Relaxed structures: Fm-3m Pb(110) on P3121 GaPO4(10-12)

4 cells of Pb(110) on 1 of GaPO4(10-12), with [001] along [1-210]; the film is strained by −1.3% and −2.4% in the plane and +2.9% along its normal. The learned potential PET-MAD placed the film on the substrate, for up to three pairs of terminations. DFT then relaxed up to 6 Å on each side of the interface, with the rest of the substrate held and the rest of the film rigid, and the same atoms of each slab alone.

The interface (Ga18O72P18Pb28), relaxed in r2SCAN+rVV10:
136
Lattice="4.8423 0 0 0 13.858 0 0 0 46.08" pbc="T T F"
O 4.545 3.395 6.839
O 1.042 12.638 7.95
O 3.987 0.604 7.966
P 3.883 3.861 8.055
O 2.362 3.64 8.239
O 4.039 5.474 8.163
O 3.94 10.271 8.504
P 0.245 13.81 8.655
Ga 0.553 11.266 9
Ga 1.339 2.66 9.343
O 1.285 0.82 9.385
O 4.514 3.381 9.416
Ga 3.363 6.279 9.542
O 3.338 8.084 9.531
P 3.199 9.589 9.656
O 1.724 10.024 9.676
O 4.498 12.77 9.879
O 1.719 5.833 10.183
O 3.863 10.054 10.982
O 1.839 2.99 11.115
O 4.416 5.927 11.409
Ga 3.556 13.248 11.398
O 3.6 1.192 11.487
P 1.1 6.368 11.463
O 1.146 7.889 11.464
O 1.867 12.585 11.665
P 2.663 2.225 12.129
Ga 0.152 9.248 12.177
O 1.787 5.778 12.694
O 4.468 12.459 12.793
O 3.561 3.264 12.851
Ga 3.517 5.095 12.87
O 1.246 10.503 12.862
P 1.093 12.027 12.875
O 1.773 1.484 13.151
O 4.077 8.337 13.448
O 1.656 12.543 14.202
O 4.194 5.538 14.499
Ga 1.096 1.927 14.78
O 1.139 3.758 14.798
P 3.514 8.853 14.775
O 3.668 10.377 14.788
O 2.047 8.421 14.856
O 4.245 1.305 15.006
P 0.236 4.78 15.494
Ga 2.65 11.709 15.494
O 4.245 8.256 15.982
O 2.047 1.139 16.132
P 3.514 0.708 16.213
O 1.139 5.802 16.19
Ga 1.096 7.633 16.208
O 3.668 13.041 16.2
O 4.194 4.022 16.489
O 1.656 10.875 16.786
O 4.077 1.223 17.54
O 1.773 8.076 17.837
Ga 3.517 4.465 18.118
O 3.561 6.296 18.137
P 1.093 11.391 18.113
O 1.246 12.915 18.126
O 4.468 10.96 18.195
O 1.823 3.843 18.345
Ga 0.229 0.389 18.832
P 2.657 7.318 18.832
O 1.823 10.794 19.32
O 1.246 1.721 19.539
O 4.468 3.677 19.47
O 3.561 8.34 19.528
Ga 3.517 10.171 19.547
P 1.093 3.246 19.551
O 1.773 6.56 19.827
O 4.077 13.413 20.125
O 1.656 3.761 20.878
O 4.194 10.614 21.176
P 3.514 0.071 21.452
O 3.668 1.595 21.464
Ga 1.096 7.004 21.456
O 1.139 8.834 21.475
O 2.041 13.501 21.539
O 4.258 6.372 21.695
Ga 2.628 2.921 22.185
P 0.248 9.864 22.164
O 4.237 13.314 22.662
O 2.053 6.231 22.805
O 3.64 4.248 22.888
P 3.517 5.781 22.909
O 1.152 10.889 22.861
Ga 1.094 12.716 22.884
O 4.204 9.109 23.164
O 1.5 2.156 23.411
O 4.097 6.282 24.234
O 1.742 13.093 24.535
O 4.276 2.183 24.804
P 0.922 2.589 24.767
Ga 3.539 9.528 24.775
O 1.843 8.924 24.939
O 1.113 4.099 24.954
O 3.559 11.342 24.995
P 2.603 12.401 25.592
Ga 0.037 5.436 25.704
O 1.608 1.831 25.926
O 1.35 6.746 26.095
O 4.509 8.656 26.097
P 1.192 8.263 26.163
O 3.562 13.48 26.184
Ga 3.397 1.512 26.298
O 1.77 11.784 26.704
O 1.708 8.799 27.492
Pb 0.034 12.271 28.111
Pb 3.981 5.337 28.34
Pb 3.835 9.031 28.591
Pb 4.106 2.067 28.838
Pb 1.624 3.858 30.08
Pb 1.74 0.223 30.297
Pb 1.486 7.135 30.265
Pb 1.722 10.66 30.541
Pb 4.063 8.886 32.145
Pb 4.127 12.371 32.102
Pb 4.139 2.016 32.184
Pb 4.045 5.426 32.185
Pb 1.677 0.245 33.955
Pb 1.677 3.71 33.955
Pb 1.677 7.174 33.955
Pb 1.677 10.639 33.955
Pb 4.098 1.982 35.73
Pb 4.098 5.446 35.73
Pb 4.098 8.911 35.73
Pb 4.098 12.375 35.73
Pb 1.677 0.25 37.59
Pb 1.677 3.715 37.59
Pb 1.677 7.179 37.59
Pb 1.677 10.644 37.59
Pb 4.098 1.979 39.144
Pb 4.098 5.443 39.144
Pb 4.098 8.908 39.144
Pb 4.098 12.372 39.144

The strained slab of Fm-3m Pb(110) alone (Pb28), relaxed in r2SCAN+rVV10:
28
Lattice="4.8423 0 0 0 13.858 0 0 0 24" pbc="T T F"
Pb 4.065 1.925 6.82
Pb 4.065 5.389 6.82
Pb 4.065 8.854 6.82
Pb 4.065 12.318 6.82
Pb 1.644 0.191 8.36
Pb 1.644 3.656 8.36
Pb 1.644 7.12 8.36
Pb 1.644 10.585 8.36
Pb 4.065 1.924 10.146
Pb 4.065 5.389 10.146
Pb 4.065 8.853 10.146
Pb 4.065 12.318 10.146
Pb 1.644 0.19 12.008
Pb 1.644 3.654 12.008
Pb 1.644 7.119 12.008
Pb 1.644 10.583 12.008
Pb 4.065 1.926 13.784
Pb 4.065 5.39 13.784
Pb 4.065 8.855 13.784
Pb 4.065 12.319 13.784
Pb 1.643 0.195 15.644
Pb 1.643 3.659 15.644
Pb 1.643 7.123 15.644
Pb 1.643 10.588 15.644
Pb 4.065 1.923 17.198
Pb 4.065 5.388 17.198
Pb 4.065 8.852 17.198
Pb 4.065 12.317 17.198
